Relaxed surfaces of BaO (P63/mmc)

Miller indices refer to the conventional cell with roughly a = 3.9 Å, c = 13.0 Å. A slab's termination, or an adsorbate's site, needn't be the most stable one. Unless it was free, the lattice is the bulk crystal's, which may come from another functional.

A (10-10) slab (16 Ba and 16 O atoms), relaxed in r2SCAN:
32
Lattice="3.8483 0 0 0 13.0642 0 0 0 30.2419" pbc="T T F"
Ba 1.924 9.798 8.192
O 0 8.271 9.113
O 0 11.326 9.113
Ba 1.924 0 10.154
Ba 1.924 6.532 10.154
O 0 1.438 11.298
O 0 5.095 11.298
Ba 0 9.798 11.375
Ba 1.924 3.266 12.11
O 1.924 8.094 12.27
O 1.924 11.503 12.27
Ba 0 0.025 13.475
Ba 0 6.507 13.475
O 1.924 1.661 14.522
O 1.924 4.871 14.522
Ba 1.924 9.798 14.683
Ba 0 3.266 15.559
O 0 8.193 15.719
O 0 11.404 15.719
Ba 1.924 6.558 16.767
Ba 1.924 13.039 16.767
O 0 1.561 17.972
O 0 4.971 17.972
Ba 0 9.798 18.132
Ba 1.924 3.266 18.867
O 1.924 7.97 18.944
O 1.924 11.627 18.944
Ba 0 0 20.088
Ba 0 6.532 20.088
O 1.924 1.739 21.129
O 1.924 4.793 21.129
Ba 0 3.266 22.05

A (10-14) slab (20 Ba and 20 O atoms), relaxed in r2SCAN:
40
Lattice="3.8483 0 0 0 18.6652 0 0 0 26.6858" pbc="T T F"
Ba 0 0.623 8.128
O 1.924 2.23 8.365
Ba 0 4.67 8.656
Ba 0 13.968 8.736
O 0 16.467 8.674
O 1.924 6.361 9.06
Ba 0 8.566 9.431
O 0 11.103 9.373
Ba 1.924 16.939 10.245
O 1.924 14.19 10.429
O 0 0.377 10.671
Ba 1.924 2.246 11.013
Ba 1.924 11.491 10.969
O 0 4.169 11.18
O 1.924 8.767 11.362
Ba 1.924 6.097 11.739
Ba 0 14.544 12.595
O 1.924 16.436 12.981
O 0 11.914 13.062
Ba 0 9.144 13.343
Ba 0 18.477 13.343
O 0 6.374 13.624
O 1.924 1.852 13.705
Ba 0 3.744 14.091
Ba 1.924 12.191 14.947
O 1.924 9.521 15.323
O 0 14.119 15.506
Ba 1.924 6.797 15.717
Ba 1.924 16.042 15.673
O 0 17.91 16.015
O 1.924 4.098 16.257
Ba 1.924 1.349 16.441
O 0 7.185 17.313
Ba 0 9.722 17.255
O 1.924 11.927 17.625
Ba 0 4.32 17.949
O 0 1.82 18.012
Ba 0 13.618 18.03
O 1.924 16.058 18.321
Ba 0 17.665 18.558

A (11-26) slab (32 Ba and 32 O atoms), relaxed in r2SCAN:
64
Lattice="6.6655 0 0 0 17.4345 0 0 0 28.0352" pbc="T T F"
O 1.92 3.36 8.236
Ba 1.236 1.11 8.393
Ba 6.588 4.6 8.854
O 2.473 16.099 8.947
Ba 3.466 13.771 8.998
O 5.77 2.259 9.432
O 4.495 11.231 9.65
Ba 5.372 8.819 9.76
Ba 4.454 17.375 9.836
O 4.66 6.211 10.129
Ba 3.375 3.72 10.2
O 5.426 14.712 10.189
Ba 6.603 12.339 10.435
O 2.281 1.186 10.817
O 0.866 9.526 10.846
Ba 1.078 15.964 11.073
O 1.085 4.861 11.248
Ba 2.264 7.358 11.17
O 2.241 13.552 11.315
Ba 3.209 11.1 11.803
Ba 0.056 2.342 11.882
O 4.379 8.663 12.178
O 5.481 17.305 12.262
Ba 5.623 6.051 12.465
Ba 4.397 14.771 12.611
O 5.629 12.247 12.813
O 4.449 3.63 12.919
Ba 3.332 1.113 13.3
Ba 6.627 9.766 13.309
O 1.249 7.243 13.584
O 2.17 15.956 13.635
Ba 2.303 4.785 13.975
Ba 1.03 13.519 14.061
O 1.163 2.348 14.401
O 2.083 11.062 14.451
Ba 3.372 8.538 14.726
Ba 0.001 17.192 14.735
O 5.549 14.675 15.116
O 4.369 6.058 15.222
Ba 5.601 3.534 15.425
Ba 4.376 12.254 15.57
O 4.517 1 15.773
O 5.619 9.642 15.858
Ba 0.123 7.205 16.232
Ba 3.276 15.963 16.153
O 1.091 4.752 16.72
O 2.248 13.444 16.788
Ba 1.069 10.947 16.865
Ba 2.254 2.341 16.962
O 2.466 8.779 17.189
O 1.051 17.118 17.218
Ba 3.396 5.966 17.6
O 4.572 3.592 17.846
Ba 6.623 14.585 17.835
O 5.338 12.094 17.907
Ba 5.545 0.929 18.199
Ba 4.626 9.486 18.275
O 5.504 7.073 18.386
O 4.228 16.045 18.603
Ba 6.533 4.534 19.037
O 0.859 2.205 19.089
Ba 3.41 13.704 19.181
Ba 2.097 17.195 19.643
O 1.413 14.944 19.799

A (10-12) slab (16 Ba and 16 O atoms), relaxed in r2SCAN:
32
Lattice="3.8483 0 0 0 14.6664 0 0 0 28.1555" pbc="T T F"
O 0 8.787 8.43
Ba 0 6.537 9.18
Ba 1.924 9.879 9.375
O 1.924 4.504 9.578
Ba 0 2.798 9.651
O 1.924 0.626 10.114
Ba 0 13.687 10.295
O 1.924 7.542 10.911
O 0 11.148 11.333
O 0 3.186 12.239
Ba 1.924 5.165 12.166
Ba 0 8.576 12.511
Ba 1.924 1.355 12.687
O 0 14.04 12.771
Ba 1.924 11.918 12.965
O 0 6.138 13.922
O 1.924 9.562 14.233
Ba 0 3.783 15.19
O 1.924 1.661 15.385
Ba 0 14.346 15.468
Ba 1.924 7.124 15.645
O 1.924 12.515 15.917
Ba 0 10.536 15.99
O 1.924 4.553 16.822
O 0 8.159 17.244
Ba 1.924 2.014 17.861
O 0 0.409 18.042
Ba 1.924 12.903 18.504
O 0 11.197 18.577
Ba 0 5.821 18.78
Ba 1.924 9.164 18.975
O 1.924 6.913 19.725

A (10-11) slab (32 Ba and 32 O atoms), relaxed in r2SCAN:
64
Lattice="7.6967 0 0 1.9242 13.4826 0 0 0 28.7173" pbc="T T F"
Ba 7.7 0.444 8.031
Ba 3.885 9.944 8.384
Ba 7.655 9.958 8.381
O 5.783 8.198 8.875
O 1.916 8.421 9.018
O 1.928 11.633 9.086
O 1.675 1.248 9.527
O 6.021 1.255 9.516
Ba 3.86 6.302 9.53
Ba 7.692 6.321 9.525
O 5.767 11.08 9.775
O 1.949 4.678 10.256
O 5.76 4.72 10.271
Ba 3.841 2.556 10.372
Ba 7.693 2.787 10.796
Ba 3.869 12.681 11.045
Ba 7.672 12.691 11.046
Ba 1.923 9.09 11.575
Ba 5.776 9.144 11.567
O 3.817 7.284 11.967
O 7.734 7.273 11.955
O 3.845 0.476 12.364
O 7.693 0.357 12.617
Ba 1.956 5.443 12.752
Ba 5.742 5.471 12.768
O 7.741 10.471 12.941
O 3.806 10.469 12.957
O 3.856 3.616 13.432
O 7.689 3.587 13.44
Ba 1.945 1.773 13.921
Ba 5.749 1.792 13.932
Ba 1.921 11.848 14.364
Ba 5.775 11.822 14.353
Ba 3.828 8.415 14.797
Ba 7.72 8.395 14.785
O 1.916 6.571 15.285
O 5.78 6.6 15.278
O 3.89 13.201 15.761
O 7.653 13.199 15.776
Ba 7.727 4.716 15.95
Ba 3.816 4.744 15.965
O 5.776 9.83 16.1
O 1.928 9.712 16.353
O 1.956 2.904 16.75
O 5.735 2.915 16.763
Ba 3.849 1.097 17.142
Ba 7.693 1.043 17.151
Ba 3.828 10.989 17.672
Ba 7.721 10.979 17.671
Ba 5.777 7.4 17.922
Ba 1.931 7.631 18.345
O 7.709 5.468 18.447
O 3.824 5.509 18.461
O 1.929 12.59 18.942
Ba 1.913 3.885 19.188
Ba 5.777 3.866 19.192
O 4.098 8.939 19.19
O 7.448 8.932 19.201
O 5.769 12.037 19.632
O 3.857 1.766 19.699
O 7.686 1.99 19.842
Ba 1.888 0.243 20.333
Ba 5.814 0.229 20.337
Ba 5.769 9.743 20.687

A (11-26) slab (32 Ba and 32 O atoms), relaxed in r2SCAN with the first 22 atoms held:
64
Lattice="6.6655 0 0 0 17.4345 0 0 0 27.3347" pbc="T T F"
O 1.111 7.381 11.855
O 2.222 16.098 11.855
Ba 0 4.895 12.226
Ba 3.333 13.612 12.226
O 5.555 2.408 12.596
O 4.444 11.126 12.596
Ba 5.555 8.616 12.946
Ba 4.444 17.333 12.946
O 4.444 6.107 13.297
O 5.555 14.824 13.297
Ba 3.333 3.621 13.667
Ba 0 12.338 13.667
O 2.222 1.134 14.038
O 1.111 9.851 14.038
Ba 2.222 7.342 14.388
Ba 1.111 16.059 14.388
O 1.111 4.833 14.739
O 2.222 13.55 14.739
Ba 0 2.346 15.109
Ba 3.333 11.064 15.109
O 4.444 8.577 15.48
O 5.555 17.295 15.48
Ba 0.209 17.265 7.944
O 1.124 15.121 8.517
Ba 1.028 3.852 8.726
O 1.851 5.976 8.709
Ba 1.924 12.534 8.759
O 2.047 0.949 8.965
Ba 0.164 7.707 9.264
O 0.956 10.151 9.288
Ba 3.309 16.078 9.432
O 4.087 13.45 9.74
O 5.563 4.543 9.822
Ba 4.298 2.452 10.14
Ba 5.421 11.095 10.132
O 5.581 17.408 10.127
O 4.575 8.652 10.538
Ba 3.476 6.254 10.584
Ba 6.536 14.843 10.783
O 2.189 3.499 11.145
O 1.03 12.602 11.164
Ba 1.046 1.173 11.491
Ba 2.247 9.81 11.51
Ba 5.58 6.148 15.824
Ba 4.378 14.785 15.844
O 4.363 3.357 16.171
O 5.521 12.459 16.189
Ba 3.203 1.115 16.552
O 1.242 7.306 16.797
Ba 0.143 9.704 16.751
Ba 2.088 4.863 17.203
Ba 0.965 13.506 17.195
O 2.248 15.985 17.208
O 2.231 11.416 17.513
O 0.755 2.508 17.595
Ba 6.641 17.315 17.903
O 4.289 5.807 18.047
Ba 3.496 8.252 18.071
O 5.379 15.009 18.37
Ba 5.257 3.424 18.576
O 5.184 9.983 18.626
Ba 4.361 12.106 18.609
O 4.457 0.838 18.817
Ba 3.542 16.128 19.391

A (10-13) slab (32 Ba and 32 O atoms), relaxed in r2SCAN with the first 22 atoms held:
64
Lattice="7.6967 0 0 1.9242 16.4511 0 0 0 26.3865" pbc="T T F"
Ba 1.924 3.055 11.309
Ba 5.772 3.055 11.309
O 3.848 8.958 11.631
O 7.697 8.958 11.631
Ba 3.848 6.324 12.412
Ba 7.697 6.324 12.412
O 3.848 3.689 13.193
O 7.697 3.689 13.193
Ba 1.924 9.592 13.515
Ba 5.772 9.592 13.515
O 3.848 11.577 13.634
O 7.697 11.577 13.634
Ba 1.924 13.536 13.735
Ba 5.772 13.536 13.735
O 3.848 15.496 13.836
O 7.697 15.496 13.836
Ba 3.848 1.029 13.956
Ba 7.697 1.029 13.956
O 1.924 6.933 14.277
O 5.772 6.933 14.277
Ba 1.924 4.298 15.059
Ba 5.772 4.298 15.059
Ba 7.699 1.172 8.45
O 7.696 7.436 8.433
Ba 1.924 13.636 8.44
Ba 5.774 13.594 8.433
Ba 3.847 0.983 8.472
O 7.708 15.35 8.481
O 3.838 15.351 8.482
O 2.072 2.88 8.639
O 5.627 2.877 8.642
Ba 3.849 4.775 8.7
Ba 7.698 5.127 8.802
O 1.908 11.135 9.345
O 5.784 11.133 9.333
Ba 1.833 8.615 9.646
Ba 5.864 8.614 9.647
O 2.033 5.586 10.478
O 5.666 5.584 10.48
Ba 3.846 11.596 10.9
Ba 7.697 11.673 10.922
O 5.782 13.809 10.932
O 7.7 1.146 11.004
O 1.916 13.782 10.997
Ba 3.842 15.581 11.13
Ba 7.706 15.6 11.128
O 3.845 1.086 11.206
O 1.775 1.725 16.053
O 5.926 1.721 16.05
Ba 3.851 7.426 16.149
Ba 7.694 7.497 16.166
O 1.883 9.531 16.164
O 5.821 9.509 16.171
O 5.766 13.437 16.278
Ba 3.835 11.37 16.361
Ba 7.704 11.394 16.377
O 1.945 13.354 16.407
O 3.849 4.893 16.609
Ba 3.926 15.233 16.657
Ba 7.621 15.238 16.654
O 7.696 4.748 16.773
Ba 3.85 2.263 17.582
Ba 7.698 2.57 17.617
O 5.782 16.352 17.847

A (21-30) slab (36 Ba and 36 O atoms), relaxed in r2SCAN:
72
Lattice="10.1817 0 0 0 13.0642 0 0 0 27.5568" pbc="T T F"
Ba 2.66 9.798 8.039
O 4.351 8.15 8.67
O 4.351 11.446 8.67
Ba 6.483 0.076 8.814
Ba 6.483 6.456 8.814
Ba 9.098 9.798 9.158
Ba 0.174 3.266 9.428
O 8.553 1.641 9.531
O 8.553 4.891 9.531
O 0.857 8.278 9.737
O 0.857 11.318 9.737
Ba 2.889 6.596 10.057
Ba 2.889 13 10.057
O 5.109 1.379 10.39
O 5.109 5.153 10.39
O 7.465 8.14 10.488
Ba 5.3 9.798 10.455
O 7.465 11.456 10.488
Ba 7.028 3.266 10.865
Ba 9.486 6.557 11.211
Ba 9.486 13.039 11.211
O 1.369 1.652 11.575
O 1.369 4.881 11.575
Ba 1.563 9.798 11.821
Ba 3.528 3.266 11.876
O 3.628 8.093 12.128
O 3.628 11.504 12.128
Ba 5.825 0.008 12.548
Ba 5.825 6.525 12.548
Ba 8.124 9.798 12.956
O 7.919 1.653 13.092
O 7.919 4.879 13.092
Ba 10.087 3.266 13.292
O 0.007 8.162 13.535
O 0.007 11.435 13.535
Ba 2.182 0 13.778
Ba 2.182 6.532 13.778
O 4.356 1.63 14.022
O 4.356 4.903 14.022
Ba 4.458 9.798 14.265
O 6.627 8.185 14.465
O 6.627 11.411 14.465
Ba 6.421 3.266 14.601
Ba 8.72 6.54 15.008
Ba 8.72 13.057 15.008
O 0.735 1.56 15.429
O 0.735 4.972 15.429
Ba 2.801 3.266 15.736
Ba 0.835 9.798 15.681
O 2.995 8.184 15.982
O 2.995 11.413 15.982
Ba 5.059 0.025 16.346
Ba 5.059 6.507 16.346
Ba 7.517 9.798 16.692
O 7.08 1.608 17.068
Ba 9.245 3.266 17.102
O 7.08 4.924 17.068
O 9.436 7.911 17.167
O 9.436 11.685 17.167
Ba 1.475 0.064 17.5
Ba 1.475 6.468 17.5
O 3.507 1.746 17.819
O 3.507 4.786 17.819
O 5.992 8.173 18.026
O 5.992 11.423 18.026
Ba 4.19 9.798 18.129
Ba 5.447 3.266 18.399
Ba 8.062 6.608 18.743
Ba 8.062 12.988 18.743
O 0.012 1.618 18.887
O 0.012 4.914 18.887
Ba 1.703 3.266 19.518
